Relaxed structures from a DFT study of the reaction Sn-O-H* + HfCl4 → Sn-O-HfCl3* + HCl (next cycle's ligand exchange; following O-H* + SnCl4 → O-SnCl3* + HCl and then O-SnCl3* + H2O → O-SnCl2(OH)* + HCl and then O-SnCl2(OH)* + H2O → O-SnCl(OH)2* + HCl and then O-SnCl(OH)2* + H2O → O-Sn(OH)3* + HCl; the grafted Sn is bonded to one O and one OH of the surface) on α-cristobalite SiO2(101) with 4.9 single silanols per nm²

They can include metastable forms and reference structures, such as a clean host or a free molecule. Learned potentials proposed many of the starting structures, and made any amorphous part.

A slab (Cl3H15O64Si32Sn), relaxed in r2SCAN+rVV10 with the first 40 atoms held:
115
Lattice="12.8567 0 0 -2.0524 12.6918 0 0 0 22.5" pbc="T T F"
H 7.08 2.814 6
H 3.353 5.987 6
H -0.375 9.16 6
H 8.755 12.333 6
H 1.73 0.184 6.474
H 10.859 3.357 6.474
H 7.132 6.53 6.474
H 3.405 9.703 6.474
O 5.86 1.102 7.332
O 2.133 4.275 7.332
O 11.262 7.448 7.332
O 7.535 10.621 7.332
Si 6.589 2.542 7.355
Si 2.862 5.715 7.355
Si -0.866 8.888 7.355
Si 8.264 12.061 7.355
Si 2.254 0.295 7.843
O 9.267 0.518 7.774
Si 11.383 3.467 7.843
O 5.539 3.691 7.774
Si 7.656 6.64 7.843
O 1.812 6.864 7.774
Si 3.929 9.813 7.843
O 10.941 10.037 7.774
O 0 2.816 7.898
O 9.129 5.989 7.898
O 5.402 9.162 7.898
O 1.675 12.335 7.898
Si 5.232 0.017 8.345
O 2.383 1.84 8.29
Si 1.505 3.19 8.345
O 11.512 5.013 8.29
Si 10.634 6.363 8.345
O 7.785 8.186 8.29
Si 6.907 9.536 8.345
O 4.058 11.358 8.29
O 7.806 2.577 8.414
O 4.078 5.75 8.414
O 0.351 8.923 8.414
O 9.481 12.096 8.414
Si 9.104 1.717 8.857
O 10.407 2.673 8.865
Si 5.379 4.894 8.852
O 6.681 5.849 8.863
Si 1.65 8.066 8.852
O 2.953 9.021 8.863
Si 10.781 11.237 8.854
O -0.776 12.196 8.863
O 5.217 0.67 9.823
O 1.512 3.824 9.825
O 10.649 6.998 9.827
O 6.955 10.192 9.813
O 1.458 7.49 10.348
O 8.903 1.142 10.358
O 5.198 4.337 10.359
O 10.602 10.655 10.351
O 5.481 8.507 11.176
Si 6.268 9.921 11.237
O 1.713 11.714 11.248
Si 4.549 0.439 11.272
O 0.043 2.174 11.259
Si 0.835 3.588 11.266
O 9.23 5.318 11.262
Si 9.989 6.751 11.273
O -0.174 4.807 11.591
O 8.957 7.948 11.607
O 5.227 11.117 11.553
O 3.564 1.655 11.658
Si 9.378 1.325 11.899
Si 5.673 4.559 11.892
Si 1.938 7.707 11.88
Si 11.074 10.861 11.89
O 10.852 0.723 12.132
O 7.137 3.939 12.148
O 3.416 7.103 12.113
O -0.312 10.253 12.148
O 9.479 2.884 12.299
O 5.799 6.126 12.272
Si 4.958 7.498 12.341
O 2.062 9.273 12.25
O -1.676 12.43 12.258
O 5.745 0.433 12.369
Si 12.397 1.111 12.386
O 1.994 3.62 12.388
Si 8.688 4.288 12.4
O 11.153 6.798 12.396
O 7.41 9.945 12.379
Si 1.235 10.655 12.39
Si -0.385 5.927 12.745
Si 8.734 9.085 12.744
Si 4.991 12.236 12.69
O 8.33 0.504 12.838
Si 3.334 2.808 12.784
O 4.611 3.798 12.84
O 0.894 6.915 12.83
O 10.008 10.076 12.824
O 5.178 8.259 13.77
O 1.516 11.334 13.817
O -0.248 1.779 13.855
O 8.918 4.97 13.861
H 4.868 10.471 14.118
O 4.588 11.402 14.073
O 2.996 2.186 14.24
H 9.82 4.922 14.208
O -0.734 5.21 14.164
H 6.06 8.18 14.16
O 8.369 8.383 14.167
H 0.608 1.635 14.277
H -0.296 4.378 14.369
H 8.777 7.535 14.37
H 3.723 1.968 14.838
Sn 2.544 11.618 15.433
Cl 5.607 1.017 15.704
Cl 3.486 9.73 16.36
Cl 0.721 11.987 16.834

A slab (Cl3H15O64Si32Sn), relaxed in r2SCAN+rVV10 with the first 40 atoms held:
115
Lattice="12.8567 0 0 -2.0524 12.6918 0 0 0 22.5" pbc="T T F"
H 7.08 2.814 6
H 3.353 5.987 6
H -0.375 9.16 6
H 8.755 12.333 6
H 1.73 0.184 6.474
H 10.859 3.357 6.474
H 7.132 6.53 6.474
H 3.405 9.703 6.474
O 5.86 1.102 7.332
O 2.133 4.275 7.332
O 11.262 7.448 7.332
O 7.535 10.621 7.332
Si 6.589 2.542 7.355
Si 2.862 5.715 7.355
Si -0.866 8.888 7.355
Si 8.264 12.061 7.355
Si 2.254 0.295 7.843
O 9.267 0.518 7.774
Si 11.383 3.467 7.843
O 5.539 3.691 7.774
Si 7.656 6.64 7.843
O 1.812 6.864 7.774
Si 3.929 9.813 7.843
O 10.941 10.037 7.774
O 0 2.816 7.898
O 9.129 5.989 7.898
O 5.402 9.162 7.898
O 1.675 12.335 7.898
Si 5.232 0.017 8.345
O 2.383 1.84 8.29
Si 1.505 3.19 8.345
O 11.512 5.013 8.29
Si 10.634 6.363 8.345
O 7.785 8.186 8.29
Si 6.907 9.536 8.345
O 4.058 11.358 8.29
O 7.806 2.577 8.414
O 4.078 5.75 8.414
O 0.351 8.923 8.414
O 9.481 12.096 8.414
Si 1.645 8.065 8.846
Si 9.104 1.717 8.858
O 10.407 2.672 8.865
Si 5.378 4.895 8.855
O 6.682 5.848 8.864
O 2.954 9.014 8.867
Si 10.783 11.238 8.853
O -0.775 12.198 8.862
O 5.226 0.664 9.826
O 1.528 3.828 9.822
O 10.649 6.998 9.826
O 6.971 10.162 9.827
O 1.398 7.48 10.33
O 8.905 1.15 10.364
O 5.187 4.362 10.37
O 10.621 10.659 10.35
O 0.066 2.15 11.226
O 5.513 8.477 11.214
O 1.766 11.662 11.244
Si 4.575 0.401 11.278
Si 0.852 3.566 11.258
O 9.25 5.3 11.258
Si 10.003 6.739 11.278
Si 6.319 9.882 11.267
O -0.168 4.769 11.594
O 8.969 7.926 11.632
O 5.275 11.082 11.574
O 3.574 1.597 11.681
Si 1.917 7.655 11.849
Si 9.391 1.326 11.902
Si 5.663 4.551 11.908
Si -1.756 10.864 11.887
O 3.392 7.011 11.985
O 10.869 0.727 12.119
O 7.136 3.945 12.129
O -0.285 10.25 12.141
O 2.074 9.212 12.249
O 9.474 2.88 12.324
Si 4.9 7.471 12.321
O -1.647 12.432 12.26
O 5.776 0.397 12.369
Si 12.417 1.108 12.368
O 2.011 3.583 12.382
Si 8.686 4.288 12.399
O 5.757 6.105 12.36
O 11.177 6.773 12.388
O 7.448 9.892 12.417
Si 1.271 10.609 12.384
Si 5.029 12.212 12.692
O 8.358 0.489 12.846
Si 3.34 2.764 12.791
O 4.621 3.748 12.845
Si -0.381 5.885 12.751
O 0.908 6.865 12.834
Si 8.796 9.058 12.79
O 10.035 10.094 12.818
O 5.005 8.334 13.707
O -0.233 1.806 13.825
O 1.576 11.276 13.814
O 8.872 4.991 13.855
H 4.924 10.435 14.088
O 4.632 11.366 14.079
H 9.771 5.009 14.211
O -0.729 5.159 14.163
O 8.659 8.378 14.246
H 0.621 1.664 14.254
O 2.991 2.158 14.252
H -0.378 4.274 14.311
H 8.501 7.43 14.289
H 4.639 7.989 14.526
H 3.713 1.912 14.844
Sn 2.646 11.562 15.402
Cl 5.653 0.988 15.675
Cl 3.578 9.657 16.359
Cl 0.857 11.884 16.858

A slab (Cl3H15O64Si32Sn), relaxed in r2SCAN+rVV10 with the first 40 atoms held:
115
Lattice="12.8567 0 0 -2.0524 12.6918 0 0 0 22.5" pbc="T T F"
H 7.08 2.814 6
H 3.353 5.987 6
H -0.375 9.16 6
H 8.755 12.333 6
H 1.73 0.184 6.474
H 10.859 3.357 6.474
H 7.132 6.53 6.474
H 3.405 9.703 6.474
O 5.86 1.102 7.332
O 2.133 4.275 7.332
O 11.262 7.448 7.332
O 7.535 10.621 7.332
Si 6.589 2.542 7.355
Si 2.862 5.715 7.355
Si -0.866 8.888 7.355
Si 8.264 12.061 7.355
Si 2.254 0.295 7.843
O 9.267 0.518 7.774
Si 11.383 3.467 7.843
O 5.539 3.691 7.774
Si 7.656 6.64 7.843
O 1.812 6.864 7.774
Si 3.929 9.813 7.843
O 10.941 10.037 7.774
O 0 2.816 7.898
O 9.129 5.989 7.898
O 5.402 9.162 7.898
O 1.675 12.335 7.898
Si 5.232 0.017 8.345
O 2.383 1.84 8.29
Si 1.505 3.19 8.345
O 11.512 5.013 8.29
Si 10.634 6.363 8.345
O 7.785 8.186 8.29
Si 6.907 9.536 8.345
O 4.058 11.358 8.29
O 7.806 2.577 8.414
O 4.078 5.75 8.414
O 0.351 8.923 8.414
O 9.481 12.096 8.414
Si 9.1 1.718 8.849
O 10.407 2.669 8.865
Si 5.38 4.893 8.853
O 6.681 5.85 8.862
Si 1.651 8.067 8.854
O 2.954 9.021 8.863
Si 10.781 11.237 8.853
O -0.776 12.196 8.863
O 5.262 0.657 9.818
O 1.522 3.807 9.839
O 10.651 6.997 9.828
O 6.931 10.185 9.819
O 8.856 1.141 10.337
O 5.2 4.329 10.355
O 1.463 7.516 10.362
O 10.607 10.653 10.351
O 5.459 8.529 11.223
O 1.695 11.74 11.245
Si 4.563 0.451 11.25
O -0.015 2.236 11.281
Si 0.851 3.606 11.291
O 9.2 5.344 11.261
Si 9.98 6.763 11.273
Si 6.243 9.946 11.253
O 3.568 1.688 11.523
O -0.111 4.862 11.608
O 8.967 7.98 11.6
O 5.222 11.153 11.575
Si 9.336 1.336 11.869
Si 5.656 4.55 11.895
Si 1.929 7.754 11.897
Si 11.045 10.9 11.892
O 10.799 0.683 12.057
O 9.486 2.898 12.25
O 7.126 3.944 12.163
O 3.395 7.141 12.158
O -0.34 10.318 12.201
O -1.717 12.479 12.219
Si 12.319 1.138 12.343
O 5.767 6.119 12.264
O 2.043 9.325 12.259
O 5.718 0.449 12.38
O 1.99 3.559 12.439
Si 8.681 4.293 12.391
O 11.136 6.793 12.405
Si 4.948 7.502 12.377
O 7.398 9.962 12.387
Si 1.211 10.7 12.393
Si 3.354 2.735 12.744
Si 8.724 9.107 12.741
Si 4.973 12.261 12.734
O 8.298 0.563 12.84
O 4.586 3.781 12.828
Si -0.377 5.967 12.763
O 9.983 10.119 12.832
O 0.871 6.991 12.853
O 12.513 1.841 13.804
O 5.187 8.207 13.829
O 8.933 4.95 13.859
O 1.477 11.392 13.856
O 3.254 1.912 14.115
H 2.404 11.404 14.148
O 4.606 11.511 14.132
H 9.842 4.91 14.187
O -0.717 5.25 14.183
H 6.089 8.155 14.175
O 8.375 8.393 14.162
H 4.945 10.618 14.267
H 8.791 7.547 14.357
H -0.178 4.502 14.46
H 12.262 1.324 14.576
Cl -1.21 11.98 15.421
Sn 2.516 0.878 15.551
Cl 4.31 0.067 16.724
Cl 1.481 2.541 16.795

A slab (Cl3H15O64Si32Sn), relaxed in r2SCAN+rVV10 with the first 40 atoms held:
115
Lattice="12.8567 0 0 -2.0524 12.6918 0 0 0 22.5" pbc="T T F"
H 7.08 2.814 6
H 3.353 5.987 6
H -0.375 9.16 6
H 8.755 12.333 6
H 1.73 0.184 6.474
H 10.859 3.357 6.474
H 7.132 6.53 6.474
H 3.405 9.703 6.474
O 5.86 1.102 7.332
O 2.133 4.275 7.332
O 11.262 7.448 7.332
O 7.535 10.621 7.332
Si 6.589 2.542 7.355
Si 2.862 5.715 7.355
Si -0.866 8.888 7.355
Si 8.264 12.061 7.355
Si 2.254 0.294 7.843
O 9.266 0.518 7.774
Si 11.383 3.467 7.843
O 5.539 3.691 7.774
Si 7.656 6.64 7.843
O 1.812 6.864 7.774
Si 3.929 9.813 7.843
O 10.942 10.037 7.774
O 0 2.816 7.898
O 9.129 5.989 7.898
O 5.402 9.162 7.898
O 1.675 12.335 7.898
Si 5.232 0.017 8.345
O 2.383 1.84 8.29
Si 1.505 3.19 8.345
O 11.512 5.013 8.29
Si 10.634 6.363 8.345
O 7.785 8.186 8.29
Si 6.907 9.536 8.345
O 4.058 11.358 8.29
O 7.806 2.577 8.414
O 4.078 5.75 8.414
O 0.351 8.923 8.414
O 9.48 12.096 8.414
Si 9.104 1.717 8.857
O 10.407 2.672 8.866
Si 5.379 4.894 8.853
O 6.681 5.849 8.863
Si 1.65 8.066 8.852
O 2.953 9.021 8.863
Si 10.781 11.237 8.854
O -0.776 12.196 8.863
O 5.22 0.671 9.823
O 1.512 3.824 9.825
O 10.648 6.999 9.827
O 6.954 10.194 9.812
O 1.46 7.491 10.349
O 8.903 1.141 10.358
O 5.198 4.337 10.359
O 10.601 10.655 10.351
O 5.482 8.508 11.176
Si 6.267 9.923 11.236
O 1.712 11.716 11.245
Si 4.549 0.44 11.271
O 0.04 2.179 11.262
Si 0.835 3.591 11.267
O 9.229 5.321 11.265
Si 9.989 6.753 11.274
O -0.171 4.813 11.592
O 8.958 7.952 11.608
O 5.226 11.118 11.553
O 3.564 1.657 11.656
Si 9.378 1.325 11.899
Si 5.674 4.559 11.892
Si 1.939 7.711 11.882
Si 11.074 10.864 11.889
O 10.851 0.722 12.135
O 7.137 3.94 12.149
O 3.417 7.108 12.119
O -0.313 10.254 12.146
O 2.063 9.278 12.249
O 9.479 2.885 12.296
O 5.799 6.125 12.271
Si 4.961 7.5 12.342
O -1.675 12.432 12.254
O 5.743 0.433 12.37
Si 12.397 1.113 12.387
O 1.995 3.621 12.389
Si 8.689 4.288 12.401
O 11.153 6.801 12.397
O 7.41 9.95 12.378
Si 1.234 10.658 12.387
Si -0.384 5.933 12.746
Si 8.734 9.089 12.744
Si 4.99 12.236 12.69
O 8.329 0.505 12.838
Si 3.334 2.808 12.783
O 4.611 3.798 12.841
O 0.895 6.922 12.832
O 10.009 10.079 12.825
O 5.187 8.259 13.771
O 1.513 11.341 13.812
O -0.248 1.776 13.857
O 8.918 4.966 13.863
H 4.869 10.473 14.118
O 4.588 11.404 14.074
O 2.998 2.183 14.238
H 9.82 4.921 14.208
O -0.735 5.218 14.165
H 6.074 8.186 14.153
O 8.362 8.393 14.167
H 0.609 1.635 14.278
H -0.281 4.399 14.387
H 8.787 7.559 14.39
H 3.725 1.972 14.838
Sn 2.537 11.615 15.433
Cl 5.605 1.01 15.716
Cl 3.472 9.716 16.345
Cl 0.713 11.978 16.834

A slab (Cl3H15O64Si32Sn), relaxed in r2SCAN+rVV10 with the first 40 atoms held:
115
Lattice="12.8567 0 0 -2.0524 12.6918 0 0 0 25" pbc="T T F"
H 7.08 2.814 6
H 3.353 5.987 6
H -0.375 9.16 6
H 8.755 12.333 6
H 1.73 0.184 6.474
H 10.859 3.357 6.474
H 7.132 6.53 6.474
H 3.405 9.703 6.474
O 5.86 1.102 7.332
O 2.133 4.275 7.332
O 11.262 7.448 7.332
O 7.535 10.621 7.332
Si 6.589 2.542 7.355
Si 2.862 5.715 7.355
Si -0.866 8.888 7.355
Si 8.264 12.061 7.355
Si 2.254 0.295 7.843
O 9.267 0.518 7.774
Si 11.383 3.467 7.843
O 5.539 3.691 7.774
Si 7.656 6.64 7.843
O 1.812 6.864 7.774
Si 3.929 9.813 7.843
O 10.941 10.037 7.774
O 0 2.816 7.898
O 9.129 5.989 7.898
O 5.402 9.162 7.898
O 1.675 12.335 7.898
Si 5.232 0.017 8.345
O 2.383 1.84 8.29
Si 1.505 3.19 8.345
O 11.512 5.013 8.29
Si 10.634 6.363 8.345
O 7.785 8.186 8.29
Si 6.907 9.536 8.345
O 4.058 11.358 8.29
O 7.806 2.577 8.414
O 4.078 5.75 8.414
O 0.351 8.923 8.414
O 9.481 12.096 8.414
Si 1.645 8.064 8.847
Si 9.104 1.718 8.858
O 10.407 2.672 8.865
Si 5.378 4.895 8.855
O 6.682 5.847 8.864
O 2.953 9.014 8.866
Si 10.783 11.238 8.853
O -0.775 12.198 8.861
O 5.226 0.664 9.826
O 1.528 3.827 9.822
O 10.649 6.997 9.826
O 6.973 10.162 9.827
O 1.399 7.479 10.33
O 8.905 1.152 10.364
O 5.185 4.363 10.37
O 10.621 10.659 10.351
O 0.066 2.15 11.226
O 5.515 8.475 11.212
O 1.767 11.662 11.243
Si 4.575 0.4 11.277
Si 0.852 3.565 11.258
O 9.253 5.298 11.258
Si 10.004 6.737 11.279
Si 6.32 9.88 11.267
O -0.166 4.769 11.595
O 8.97 7.924 11.632
O 5.276 11.08 11.573
O 3.575 1.597 11.681
Si 1.917 7.655 11.849
Si 9.391 1.325 11.904
Si 5.663 4.551 11.908
Si -1.756 10.864 11.887
O 3.392 7.011 11.986
O 10.869 0.727 12.12
O 7.136 3.944 12.124
O -0.284 10.25 12.139
O 2.075 9.212 12.249
O 9.473 2.879 12.327
Si 4.9 7.471 12.321
O -1.647 12.432 12.261
O 5.777 0.395 12.369
Si 12.417 1.108 12.369
O 2.011 3.58 12.382
Si 8.685 4.287 12.398
O 5.757 6.105 12.361
O 11.178 6.772 12.389
O 7.448 9.889 12.417
Si 1.271 10.609 12.383
Si 5.029 12.209 12.692
O 8.358 0.486 12.846
Si 3.342 2.762 12.792
O 4.622 3.747 12.846
Si -0.379 5.885 12.753
O 0.909 6.866 12.836
Si 8.798 9.056 12.79
O 10.036 10.093 12.818
O 5.006 8.337 13.705
O -0.232 1.807 13.826
O 1.574 11.276 13.814
O 8.865 4.992 13.855
H 4.921 10.43 14.083
O 4.631 11.363 14.078
H 9.762 5.009 14.216
O -0.725 5.161 14.166
O 8.666 8.376 14.246
H 0.621 1.663 14.256
O 2.993 2.155 14.252
H -0.372 4.276 14.314
H 8.49 7.431 14.29
H 4.639 7.993 14.524
H 3.716 1.915 14.845
Sn 2.643 11.559 15.403
Cl 5.655 0.982 15.679
Cl 3.572 9.65 16.355
Cl 0.855 11.881 16.859

A slab (Cl2H16O65Si32Sn), relaxed in r2SCAN+rVV10 with the first 40 atoms held:
116
Lattice="12.8567 0 0 -2.0524 12.6918 0 0 0 25" pbc="T T F"
H 7.08 2.814 6
H 3.353 5.987 6
H -0.375 9.16 6
H 8.755 12.333 6
H 1.73 0.184 6.474
H 10.859 3.357 6.474
H 7.132 6.53 6.474
H 3.405 9.703 6.474
O 5.86 1.102 7.332
O 2.133 4.275 7.332
O 11.262 7.448 7.332
O 7.535 10.621 7.332
Si 6.589 2.542 7.355
Si 2.862 5.715 7.355
Si -0.866 8.888 7.355
Si 8.264 12.061 7.355
Si 2.254 0.295 7.843
O 9.267 0.518 7.774
Si 11.383 3.467 7.843
O 5.539 3.691 7.774
Si 7.656 6.64 7.843
O 1.812 6.864 7.774
Si 3.929 9.813 7.843
O 10.941 10.037 7.774
O 0 2.816 7.898
O 9.129 5.989 7.898
O 5.402 9.162 7.898
O 1.675 12.335 7.898
Si 5.232 0.017 8.345
O 2.383 1.84 8.29
Si 1.505 3.19 8.345
O 11.512 5.013 8.29
Si 10.634 6.363 8.345
O 7.785 8.186 8.29
Si 6.907 9.536 8.345
O 4.058 11.358 8.29
O 7.806 2.577 8.414
O 4.078 5.75 8.414
O 0.351 8.923 8.414
O 9.481 12.096 8.414
Si 9.107 1.72 8.851
O 10.407 2.677 8.863
Si 5.379 4.892 8.852
O 6.679 5.85 8.863
Si 1.65 8.065 8.851
O 2.953 9.02 8.864
Si 10.779 11.237 8.851
O -0.775 12.192 8.864
O 5.233 0.654 9.83
O 1.525 3.834 9.822
O 10.655 7.011 9.821
O 6.926 10.173 9.826
O 5.199 4.312 10.349
O 1.453 7.487 10.347
O 10.571 10.654 10.342
O 8.936 1.141 10.35
O 0.097 2.157 11.246
O 9.201 5.352 11.235
Si 4.573 0.415 11.283
Si 0.863 3.583 11.267
Si 9.986 6.768 11.264
O 5.463 8.539 11.265
Si 6.26 9.949 11.273
O 1.738 11.688 11.253
O 3.573 1.628 11.648
O -0.165 4.784 11.603
O 8.968 7.974 11.604
O 5.257 11.171 11.6
Si 9.43 1.365 11.877
Si 5.685 4.529 11.879
Si 1.933 7.682 11.88
Si 11.076 10.849 11.869
O 10.893 0.744 12.137
O 7.155 3.917 12.13
O 3.407 7.066 12.108
O -0.315 10.208 12.066
O 9.543 2.932 12.238
O 5.804 6.102 12.236
O -1.643 12.413 12.244
O 2.064 9.245 12.272
O 5.749 0.43 12.396
Si 12.447 1.105 12.38
O 2.027 3.619 12.387
Si 8.701 4.302 12.371
O 11.149 6.782 12.389
Si 4.946 7.459 12.361
O 7.423 9.967 12.398
Si 1.218 10.622 12.364
Si -0.393 5.911 12.747
Si 5.04 12.304 12.737
O 8.37 0.594 12.831
Si 3.351 2.776 12.777
O 4.635 3.76 12.836
O 0.887 6.898 12.831
Si 8.743 9.098 12.751
O 10.024 10.081 12.833
O -0.178 1.767 13.847
O 8.926 4.971 13.838
O 1.439 11.302 13.805
O 5.125 8.106 13.852
H 0.721 1.714 14.201
O 2.982 2.143 14.222
H 9.828 4.925 14.184
O -0.757 5.206 14.167
H 6.024 8.107 14.208
O 8.374 8.395 14.171
O 4.732 11.603 14.181
H -0.305 4.387 14.397
H 8.817 7.571 14.4
H 3.628 1.631 14.724
H 5.46 11.222 14.679
H 3.952 9.175 14.945
Sn 2.263 10.937 15.528
O 3.483 9.46 15.749
Cl 4.894 0.356 16.309
Cl 0.481 10.342 16.868

A slab (Cl2H16O65Si32Sn), relaxed in r2SCAN+rVV10 with the first 40 atoms held:
116
Lattice="12.8567 0 0 -2.0524 12.6918 0 0 0 25" pbc="T T F"
H 7.08 2.814 6
H 3.353 5.987 6
H -0.375 9.16 6
H 8.755 12.333 6
H 1.73 0.184 6.474
H 10.859 3.357 6.474
H 7.132 6.53 6.474
H 3.405 9.703 6.474
O 5.86 1.102 7.332
O 2.133 4.275 7.332
O 11.262 7.448 7.332
O 7.535 10.621 7.332
Si 6.589 2.542 7.355
Si 2.862 5.715 7.355
Si -0.866 8.888 7.355
Si 8.264 12.061 7.355
Si 2.254 0.294 7.843
O 9.266 0.518 7.774
Si 11.383 3.467 7.843
O 5.539 3.691 7.774
Si 7.656 6.64 7.843
O 1.812 6.864 7.774
Si 3.929 9.813 7.843
O 10.942 10.037 7.774
O 0 2.816 7.898
O 9.129 5.989 7.898
O 5.402 9.162 7.898
O 1.675 12.335 7.898
Si 5.232 0.017 8.345
O 2.383 1.84 8.29
Si 1.505 3.19 8.345
O 11.512 5.013 8.29
Si 10.634 6.363 8.345
O 7.785 8.186 8.29
Si 6.907 9.536 8.345
O 4.058 11.358 8.29
O 7.806 2.577 8.414
O 4.078 5.75 8.414
O 0.351 8.923 8.414
O 9.48 12.096 8.414
Si 10.777 11.238 8.846
Si 9.108 1.72 8.851
O 10.409 2.676 8.864
Si 5.378 4.893 8.853
O 6.68 5.848 8.864
Si 1.646 8.064 8.85
O 2.953 9.015 8.867
O -0.772 12.189 8.866
O 5.248 0.643 9.835
O 1.551 3.825 9.826
O 10.665 7.009 9.821
O 6.936 10.151 9.84
O 1.415 7.485 10.34
O 10.539 10.662 10.331
O 8.935 1.145 10.352
O 5.193 4.329 10.356
O 0.157 2.097 11.217
O 9.267 5.298 11.222
Si 4.63 0.368 11.299
Si 0.909 3.53 11.271
Si 10.028 6.727 11.271
O 5.541 8.468 11.287
Si 6.336 9.878 11.31
O 1.852 11.613 11.279
O -0.137 4.706 11.628
O 8.995 7.907 11.645
O 3.598 1.542 11.691
O 5.311 11.073 11.685
Si 11.105 10.822 11.837
Si 9.462 1.34 11.873
Si 5.699 4.502 11.885
Si 1.94 7.627 11.862
O -0.282 10.161 11.92
O 3.417 6.988 11.99
O 10.932 0.716 12.084
O 7.18 3.895 12.079
O 9.565 2.898 12.275
O 5.791 6.055 12.328
O 2.075 9.176 12.308
Si 1.227 10.551 12.335
O -1.595 12.375 12.255
O 5.828 0.409 12.392
Si 12.483 1.064 12.354
O 2.067 3.546 12.398
Si 8.721 4.273 12.358
O 11.207 6.734 12.376
Si 4.93 7.421 12.355
O 7.504 9.89 12.424
O 8.426 0.548 12.834
Si 3.392 2.71 12.804
O 4.68 3.688 12.836
Si -0.358 5.845 12.758
O 0.935 6.818 12.838
Si 8.837 9.039 12.801
O 10.096 10.052 12.828
Si 5.099 12.256 12.759
O -0.175 1.752 13.818
O 8.88 4.968 13.822
O 5.044 8.181 13.79
O 1.259 11.226 13.793
H 0.698 1.656 14.221
H 9.778 5.013 14.177
O -0.719 5.147 14.183
O 4.77 11.648 14.246
O 3.075 2.102 14.268
H -0.385 4.256 14.332
H 8.454 7.444 14.31
O 8.716 8.368 14.263
H 5.227 10.842 14.513
H 4.585 7.817 14.55
H 3.792 1.677 14.777
H 5.771 0.394 15.331
Sn 1.926 11.468 15.575
O 4.873 0.507 15.677
Cl 3.129 9.649 16.327
Cl 0.061 11.731 16.878

A slab (Cl2H16O65Si32Sn), relaxed in r2SCAN+rVV10 with the first 40 atoms held:
116
Lattice="12.8567 0 0 -2.0524 12.6918 0 0 0 25" pbc="T T F"
H 7.08 2.814 6
H 3.353 5.987 6
H -0.375 9.16 6
H 8.755 12.333 6
H 1.73 0.184 6.474
H 10.859 3.357 6.474
H 7.132 6.53 6.474
H 3.405 9.703 6.474
O 5.86 1.102 7.332
O 2.133 4.275 7.332
O 11.262 7.448 7.332
O 7.535 10.621 7.332
Si 6.589 2.542 7.355
Si 2.862 5.715 7.355
Si -0.866 8.888 7.355
Si 8.264 12.061 7.355
Si 2.254 0.295 7.843
O 9.267 0.518 7.774
Si 11.383 3.467 7.843
O 5.539 3.691 7.774
Si 7.656 6.64 7.843
O 1.812 6.864 7.774
Si 3.929 9.813 7.843
O 10.941 10.037 7.774
O 0 2.816 7.898
O 9.129 5.989 7.898
O 5.402 9.162 7.898
O 1.675 12.335 7.898
Si 5.232 0.017 8.345
O 2.383 1.84 8.29
Si 1.505 3.19 8.345
O 11.512 5.013 8.29
Si 10.634 6.363 8.345
O 7.785 8.186 8.29
Si 6.907 9.536 8.345
O 4.058 11.358 8.29
O 7.806 2.577 8.414
O 4.078 5.75 8.414
O 0.351 8.923 8.414
O 9.481 12.096 8.414
Si 1.647 8.064 8.848
Si 9.105 1.718 8.856
O 10.407 2.673 8.865
Si 5.377 4.895 8.855
O 6.683 5.845 8.863
O 2.953 9.017 8.865
Si 10.782 11.238 8.85
O -0.775 12.196 8.862
O 5.237 0.655 9.832
O 1.531 3.831 9.821
O 10.635 6.993 9.831
O 6.975 10.167 9.824
O 1.417 7.485 10.337
O 10.606 10.66 10.345
O 8.911 1.141 10.357
O 5.177 4.354 10.365
O 0.065 2.159 11.22
O 5.533 8.447 11.184
O 1.751 11.663 11.233
Si 4.576 0.392 11.279
Si 0.855 3.573 11.257
O 9.248 5.308 11.29
Si 10 6.745 11.293
Si 6.313 9.864 11.255
O -0.16 4.779 11.597
O 5.261 11.062 11.561
O 3.586 1.597 11.678
O 8.974 7.941 11.651
Si 9.398 1.321 11.894
Si 5.664 4.544 11.901
Si 1.927 7.665 11.859
Si 11.094 10.871 11.876
O 3.403 7.035 12.025
O 10.876 0.724 12.12
O 7.131 3.916 12.104
O -0.298 10.238 12.116
O -1.635 12.44 12.243
O 9.476 2.874 12.311
O 5.772 6.097 12.34
Si 4.925 7.472 12.334
O 2.074 9.225 12.26
O 5.766 0.362 12.388
Si 12.423 1.113 12.362
O 2.013 3.581 12.382
Si 8.673 4.275 12.406
O 11.185 6.782 12.391
O 7.434 9.893 12.413
Si 1.249 10.613 12.37
Si 5.036 12.196 12.677
O 8.361 0.475 12.829
Si 3.343 2.76 12.788
O 4.622 3.746 12.845
Si -0.374 5.894 12.755
O 0.912 6.878 12.84
Si 8.794 9.082 12.797
O 10.031 10.118 12.822
O 5.112 8.304 13.715
O -0.22 1.804 13.822
O 1.529 11.294 13.803
O 8.81 4.935 13.881
H 5.099 10.459 14.117
O 4.684 11.341 14.079
H 0.658 1.711 14.213
O 2.978 2.146 14.242
H 9.701 5.064 14.229
O -0.706 5.17 14.171
H -0.389 4.269 14.298
O 8.7 8.448 14.276
H 8.136 7.681 14.406
H 4.429 8.408 14.402
H 3.674 1.737 14.773
Sn 2.719 11.223 15.332
O 3.587 9.465 15.588
Cl 5.427 0.708 15.866
H 3.15 9.029 16.33
Cl 1.193 10.906 17.077
